Relaxed structures from a DFT study of interstitial O in a stack of amorphous ZrO2 between TiN(001) electrodes

They can include metastable forms and reference structures, such as a clean host or a free molecule. Learned potentials proposed many of the starting structures, and made any amorphous part.

A periodic cell (N65O105Ti65Zr52, net moment 0.9 μB), relaxed in r2SCAN:
287
Lattice="10.79 0 0 0 10.79 0 -0.0182 1.309 27.4217" pbc="T T T"
Ti 7.775 0.399 0.034
Ti 1.319 1.272 0.034
N 3.298 1.692 0.02
N 0.806 3.354 0.037
Ti 2.826 3.763 0.035
Ti 6.982 4.634 0.016
Ti 4.511 6.246 0.045
Ti 8.653 7.048 0.047
Ti 3.706 10.438 0.048
N 5.77 0.031 0.088
Ti 5.291 2.072 0.059
Ti 0.418 5.418 0.053
N 2.45 5.829 0.093
N 6.594 6.656 0.061
Ti 2.061 7.937 0.1
Ti 6.149 8.713 0.1
Ti 10.405 9.559 0.058
N 1.644 9.991 0.115
Ti 9.929 0.855 1.886
Ti 7.427 2.503 2.048
N 9.491 2.977 2.022
Ti 9.073 5.013 2.024
Ti 8.26 9.169 2.014
N 7.843 0.439 2.103
N 1.22 1.274 2.111
N 5.355 2.101 2.136
Ti 0.79 3.333 2.149
N 2.864 3.749 2.125
Ti 4.935 4.192 2.103
N 7.011 4.591 2.086
N 0.375 5.413 2.123
N 4.526 6.247 2.138
N 8.677 7.092 2.121
Ti 10.767 7.499 2.123
Ti 4.119 8.319 2.131
Ti 3.292 1.686 2.156
Ti 2.458 5.805 2.169
Ti 6.601 6.668 2.157
N 2.046 7.904 2.163
N 6.197 8.744 2.165
N 10.337 9.576 2.16
Ti 1.602 10.008 2.188
N 3.703 10.403 2.161
Ti 5.793 10.815 2.175
N 9.836 1.3 3.784
Ti 7.924 0.539 4.243
N 7.416 2.541 4.218
N 4.931 4.162 4.243
Ti 6.984 4.586 4.227
N 9.07 5.066 4.23
Ti 0.382 5.43 4.248
N 6.598 6.672 4.247
Ti 8.684 6.992 4.232
Ti 10.465 9.371 4.243
Ti 1.112 1.237 4.264
N 3.233 1.668 4.279
Ti 5.357 2.092 4.264
Ti 9.457 3.129 4.292
N 0.789 3.357 4.27
Ti 2.873 3.737 4.271
N 2.465 5.81 4.265
Ti 4.53 6.236 4.263
N 10.777 7.41 4.268
Ti 2.089 7.876 4.265
N 4.122 8.319 4.274
Ti 6.114 8.735 4.263
O 8.258 9.117 4.25
N 1.643 9.943 4.293
Ti 3.685 10.402 4.298
N 5.822 10.816 4.274
N 9.96 0.371 4.747
N 7.013 4.578 6.347
Ti 6.614 6.685 6.335
N 7.848 0.415 6.437
N 1.204 1.247 6.41
Ti 3.26 1.662 6.425
N 5.362 2.086 6.384
Ti 7.448 2.472 6.361
N 9.502 2.91 6.383
Ti 0.784 3.326 6.384
N 2.861 3.752 6.371
Ti 4.944 4.176 6.39
Ti 9.075 5.008 6.426
N 0.372 5.397 6.395
Ti 2.44 5.822 6.366
N 4.53 6.246 6.376
N 8.68 7.079 6.372
Ti 10.752 7.47 6.397
N 2.05 7.891 6.432
Ti 4.142 8.313 6.415
N 6.204 8.738 6.395
Ti 1.614 9.96 6.42
N 3.703 10.379 6.398
Ti 5.8 10.798 6.384
Ti 8.267 9.135 6.476
N 10.353 9.497 6.482
Ti 9.936 0.834 6.656
Ti 5.442 2.066 8.44
Ti 2.86 3.831 8.409
Ti 7.008 4.568 8.434
N 6.604 6.657 8.406
Ti 3.716 10.288 8.447
Ti 7.843 0.408 8.528
Ti 1.137 1.257 8.485
N 3.28 1.645 8.472
N 7.423 2.489 8.466
Ti 9.442 2.933 8.5
N 0.81 3.372 8.539
N 4.931 4.174 8.53
Ti 0.357 5.462 8.468
N 2.451 5.826 8.479
Ti 4.535 6.314 8.463
Ti 8.637 7.047 8.468
N 10.77 7.454 8.522
Ti 6.219 8.718 8.5
N 8.268 9.102 8.541
Ti 10.377 9.452 8.542
N 1.629 9.967 8.542
N 9.075 4.997 8.573
Ti 2.06 7.866 8.58
N 4.139 8.308 8.569
N 5.796 10.807 8.556
N 9.904 0.804 8.753
O 6.934 4.51 10.423
O 9.588 2.984 10.53
O 2.98 3.587 10.465
O 4.595 6.325 10.541
O 8.61 6.957 10.51
Zr 3.141 1.486 10.596
O 1.095 1.588 10.639
O 5.198 2.089 10.603
O 2.247 7.971 10.615
O 6.233 8.812 10.632
O 10.135 9.437 10.67
O 3.968 10.365 10.659
O 7.911 10.939 10.74
Zr 4.951 4.372 10.809
Zr 9.982 0.813 10.975
Zr 0.892 3.824 10.954
Zr 8.83 4.993 10.967
Zr 5.956 11.045 11.324
Zr 4.247 8.233 11.367
Zr 8.197 8.677 11.442
Zr 0.822 8.575 11.918
O 1.885 4.974 12.29
O 10.306 4.329 12.551
O 0.623 10.501 12.579
O 3.161 1.533 12.674
O 10.094 7.62 12.72
O 9.545 1.59 12.813
O 5.228 4.244 12.841
O 7.846 4.8 12.833
O 5.471 9.763 12.841
O 7.479 7.469 13.044
O 2.716 8.842 13.004
O 6.18 1.368 13.114
O 4.729 7.15 13.053
O 8.428 9.861 13.268
Zr 8.838 3.274 13.745
Zr 6.316 5.933 13.768
Zr 2.351 10.807 13.812
Zr 4.581 2.533 13.872
Zr 1.108 4.76 14.052
Zr 9.774 11.064 14.402
O 2.961 3.693 14.488
Zr 8.998 7.791 14.498
Zr 6.488 10.439 14.506
O 1.777 6.587 14.657
Zr 3.559 7.666 14.719
O 0.986 0.944 14.889
O 10.495 3.31 14.934
O 4.075 11.462 14.884
O 8.059 1.375 14.976
O 10.504 9.228 14.977
O 4.831 5.975 15.213
O 7.806 3.929 15.337
O 10.053 6.07 15.342
O 7.448 6.59 15.503
O 5.121 8.91 15.519
O 2.456 9.492 15.535
O 7.773 9.143 15.599
O 5.245 3.092 15.718
Zr 3.749 4.583 16.195
O 1.595 4.46 16.374
O 6.105 11.239 16.484
Zr 7.109 2.363 16.633
O 10.059 11.405 16.556
Zr 0.313 2.422 16.696
O 3.084 6.946 16.742
Zr 0.636 9.896 16.744
Zr 3.98 10.487 16.702
Zr 8.659 5.203 16.782
Zr 0.994 6.42 16.771
Zr 6.628 8.132 17.024
O 10.564 8.01 17.234
O 1.88 1.067 17.411
O 9.205 3.029 17.457
O 6.919 4.298 17.673
O 10.37 5.394 17.981
O 8.022 6.78 18.02
O 3.834 3.906 18.059
O 5.339 6.716 18.103
O 5.067 9.234 18.053
O 2.381 9.345 18.068
O 4.296 0.95 18.246
O 7.646 9.289 18.424
O 7.478 1.552 18.569
O 0.782 3.044 18.644
Zr 3.606 7.664 18.709
O 10.638 9.88 18.735
Zr 2.866 2.37 18.814
O 1.824 6.489 18.779
Zr 9.311 8.248 18.957
Zr 6.104 10.896 19.037
Zr 6.333 5.372 19.263
Zr 9.142 2.484 19.602
Zr 0.706 5.123 19.752
Zr 1.558 10.169 19.769
O 7.854 4.043 20.173
O 5.201 1.607 20.391
O 9.941 6.557 20.371
O 2.418 1.107 20.493
O 10.571 1.068 20.518
O 2.316 3.711 20.462
O 3.935 6.739 20.523
O 3.513 9.442 20.461
O 5.246 4.301 20.594
O 7.208 6.583 20.701
O 6.129 9.961 20.803
O 9.102 9.064 20.893
O 10.275 3.821 20.959
O 1.204 8.705 21.004
O 8.042 1.622 21.208
Zr 3.529 4.93 21.603
O 1.57 6.052 21.555
Zr 6.284 2.797 21.72
Zr 8.664 5.288 21.659
Zr 1.147 2.358 21.807
Zr 4.189 11.221 21.767
Zr 6.944 8.402 21.889
Zr 3.136 8.051 22.04
Zr 9.314 10.922 21.962
Zr 10.527 7.745 22.101
O 5.29 7.908 22.628
O 5.503 1.436 22.93
O 2.775 1.597 22.857
O 8.383 7.113 22.89
O 7.565 4.035 22.955
O 10.425 1.676 23.059
O 1.868 3.901 23.054
O 4.596 3.993 23.077
O 10.264 5.688 23.137
O 10.453 9.623 23.088
O 3.573 9.757 23.128
O 7.78 10.06 23.083
O 3.446 6.266 23.242
O 1.427 7.803 23.42
Zr 1.473 5.744 23.888
Zr 3.321 2.761 24.515
Zr 9.056 6.396 24.809
Zr 4.765 5.741 24.855
Zr 0.241 8.896 24.941
Zr 10.246 2.146 25.098
Zr 7.265 3.622 25.077
Zr 4.066 9.719 25.121
Zr 7.983 10.344 25.114
O 8.001 1.689 25.167
O 9.348 4.167 25.241
O 6.941 5.756 25.177
O 2.888 4.922 25.326
O 1.373 2.574 25.363
O 5.233 3.535 25.406
O 0.295 6.705 25.418
O 4.451 7.613 25.429
O 8.853 8.424 25.351
O 6.08 10.001 25.436
O 10.196 10.85 25.393
O 3.738 11.754 25.422
O 2.091 9.329 25.531
N 9.951 2.177 27.248
N 7.393 3.801 27.293
N 4.9 5.512 27.316
N 9.054 6.307 27.267
Ti 9.564 4.29 27.386
N -0.018 8.807 27.375
N 4.086 9.65 27.411
N 8.221 10.446 27.362
